Relaxed structures from a DFT study of a single Cu adatom on Cu(111) with a quarter monolayer of O

They can include metastable forms and reference structures, such as a clean host or a free molecule. Learned potentials proposed many of the starting structures, and made any amorphous part.

A clean slab (Cu64O4), relaxed in r2SCAN+rVV10 with the first 32 atoms held:
68
Lattice="10.0709 0 0 5.0354 8.7217 0 0 0 22.9" pbc="T T F"
Cu 1.259 0.727 2
Cu 3.777 0.727 2
Cu 6.294 0.727 2
Cu 8.812 0.727 2
Cu 2.518 2.907 2
Cu 5.035 2.907 2
Cu 7.553 2.907 2
Cu 10.071 2.907 2
Cu 3.777 5.088 2
Cu 6.294 5.088 2
Cu 8.812 5.088 2
Cu 11.33 5.088 2
Cu 5.035 7.268 2
Cu 7.553 7.268 2
Cu 10.071 7.268 2
Cu 12.589 7.268 2
Cu 2.518 1.454 4.056
Cu 5.035 1.454 4.056
Cu 7.553 1.454 4.056
Cu 10.071 1.454 4.056
Cu 3.777 3.634 4.056
Cu 6.294 3.634 4.056
Cu 8.812 3.634 4.056
Cu 11.33 3.634 4.056
Cu 5.035 5.814 4.056
Cu 7.553 5.814 4.056
Cu 10.071 5.814 4.056
Cu 12.589 5.814 4.056
Cu 6.294 7.995 4.056
Cu 8.812 7.995 4.056
Cu 11.33 7.995 4.056
Cu 13.848 7.995 4.056
Cu 2.518 0.008 6.075
Cu 7.553 0.008 6.075
Cu 1.266 2.176 6.075
Cu 3.769 2.176 6.075
Cu 6.302 2.176 6.075
Cu 8.805 2.176 6.075
Cu 5.035 4.369 6.075
Cu 10.071 4.369 6.075
Cu 3.784 6.537 6.075
Cu 6.287 6.537 6.075
Cu 8.819 6.537 6.075
Cu 11.323 6.537 6.075
Cu 0 0 6.152
Cu 5.035 0 6.152
Cu 2.518 4.361 6.152
Cu 7.553 4.361 6.152
Cu 5.035 2.907 8.025
Cu 10.071 2.907 8.025
Cu 7.553 7.268 8.025
Cu 12.589 7.268 8.025
Cu 1.216 0.702 8.188
Cu 3.819 0.702 8.188
Cu 6.252 0.702 8.188
Cu 8.854 0.702 8.188
Cu 2.518 2.956 8.188
Cu 7.553 2.956 8.188
Cu 3.734 5.063 8.188
Cu 6.337 5.063 8.188
Cu 8.77 5.063 8.188
Cu 11.372 5.063 8.188
Cu 5.035 7.317 8.188
Cu 10.071 7.317 8.188
O 2.518 1.454 9.28
O 7.553 1.454 9.28
O 5.035 5.814 9.28
O 10.071 5.814 9.28

A clean slab (Cu64O4), relaxed in PBEsol with the first 32 atoms held:
68
Lattice="10.08 0 0 5.04 8.7295 0 0 0 22.9206" pbc="T T F"
Cu 1.26 0.727 2.002
Cu 3.78 0.727 2.002
Cu 6.3 0.727 2.002
Cu 8.82 0.727 2.002
Cu 2.52 2.91 2.002
Cu 5.04 2.91 2.002
Cu 7.56 2.91 2.002
Cu 10.08 2.91 2.002
Cu 3.78 5.092 2.002
Cu 6.3 5.092 2.002
Cu 8.82 5.092 2.002
Cu 11.34 5.092 2.002
Cu 5.04 7.274 2.002
Cu 7.56 7.274 2.002
Cu 10.08 7.274 2.002
Cu 12.6 7.274 2.002
Cu 2.52 1.455 4.059
Cu 5.04 1.455 4.059
Cu 7.56 1.455 4.059
Cu 10.08 1.455 4.059
Cu 3.78 3.637 4.059
Cu 6.3 3.637 4.059
Cu 8.82 3.637 4.059
Cu 11.34 3.637 4.059
Cu 5.04 5.82 4.059
Cu 7.56 5.82 4.059
Cu 10.08 5.82 4.059
Cu 12.6 5.82 4.059
Cu 6.3 8.002 4.059
Cu 8.82 8.002 4.059
Cu 11.34 8.002 4.059
Cu 13.86 8.002 4.059
Cu 2.52 0.008 6.079
Cu 7.56 0.008 6.079
Cu 1.267 2.178 6.079
Cu 3.773 2.178 6.079
Cu 6.307 2.178 6.079
Cu 8.813 2.178 6.079
Cu 5.04 4.373 6.079
Cu 10.08 4.373 6.079
Cu 3.787 6.543 6.079
Cu 6.293 6.543 6.079
Cu 8.827 6.543 6.079
Cu 11.333 6.543 6.079
Cu 0 0 6.157
Cu 5.04 0 6.157
Cu 2.52 4.365 6.157
Cu 7.56 4.365 6.157
Cu 5.04 2.91 8.029
Cu 10.08 2.91 8.029
Cu 7.56 7.274 8.029
Cu 12.6 7.274 8.029
Cu 1.221 0.705 8.19
Cu 3.819 0.705 8.19
Cu 6.261 0.705 8.19
Cu 8.859 0.705 8.19
Cu 2.52 2.955 8.19
Cu 7.56 2.955 8.19
Cu 3.741 5.07 8.19
Cu 6.339 5.07 8.19
Cu 8.781 5.07 8.19
Cu 11.379 5.07 8.19
Cu 5.04 7.319 8.19
Cu 10.08 7.319 8.19
O 2.52 1.455 9.287
O 7.56 1.455 9.287
O 5.04 5.82 9.287
O 10.08 5.82 9.287

A clean slab (Cu64O4), relaxed in RPBE with the first 32 atoms held:
68
Lattice="10.3891 0 0 5.1946 8.9972 0 0 0 23.6236" pbc="T T F"
Cu 1.299 0.75 2.063
Cu 3.896 0.75 2.063
Cu 6.493 0.75 2.063
Cu 9.091 0.75 2.063
Cu 2.597 2.999 2.063
Cu 5.195 2.999 2.063
Cu 7.792 2.999 2.063
Cu 10.389 2.999 2.063
Cu 3.896 5.248 2.063
Cu 6.493 5.248 2.063
Cu 9.091 5.248 2.063
Cu 11.688 5.248 2.063
Cu 5.195 7.498 2.063
Cu 7.792 7.498 2.063
Cu 10.389 7.498 2.063
Cu 12.986 7.498 2.063
Cu 2.597 1.5 4.184
Cu 5.195 1.5 4.184
Cu 7.792 1.5 4.184
Cu 10.389 1.5 4.184
Cu 3.896 3.749 4.184
Cu 6.493 3.749 4.184
Cu 9.091 3.749 4.184
Cu 11.688 3.749 4.184
Cu 5.195 5.998 4.184
Cu 7.792 5.998 4.184
Cu 10.389 5.998 4.184
Cu 12.986 5.998 4.184
Cu 6.493 8.247 4.184
Cu 9.091 8.247 4.184
Cu 11.688 8.247 4.184
Cu 14.285 8.247 4.184
Cu 2.597 0.01 6.258
Cu 7.792 0.01 6.258
Cu 1.307 2.244 6.258
Cu 3.888 2.244 6.258
Cu 6.502 2.244 6.258
Cu 9.082 2.244 6.258
Cu 5.195 4.508 6.258
Cu 10.389 4.508 6.258
Cu 3.904 6.743 6.258
Cu 6.485 6.743 6.258
Cu 9.099 6.743 6.258
Cu 11.679 6.743 6.258
Cu 0 0 6.356
Cu 5.195 0 6.356
Cu 2.597 4.499 6.356
Cu 7.792 4.499 6.356
Cu 5.195 2.999 8.253
Cu 10.389 2.999 8.253
Cu 7.792 7.498 8.253
Cu 12.986 7.498 8.253
Cu 1.256 0.725 8.45
Cu 3.938 0.725 8.45
Cu 6.451 0.725 8.45
Cu 9.133 0.725 8.45
Cu 2.597 3.048 8.45
Cu 7.792 3.048 8.45
Cu 3.853 5.224 8.45
Cu 6.536 5.224 8.45
Cu 9.048 5.224 8.45
Cu 11.73 5.224 8.45
Cu 5.195 7.547 8.45
Cu 10.389 7.547 8.45
O 2.597 1.5 9.545
O 7.792 1.5 9.545
O 5.195 5.998 9.545
O 10.389 5.998 9.545
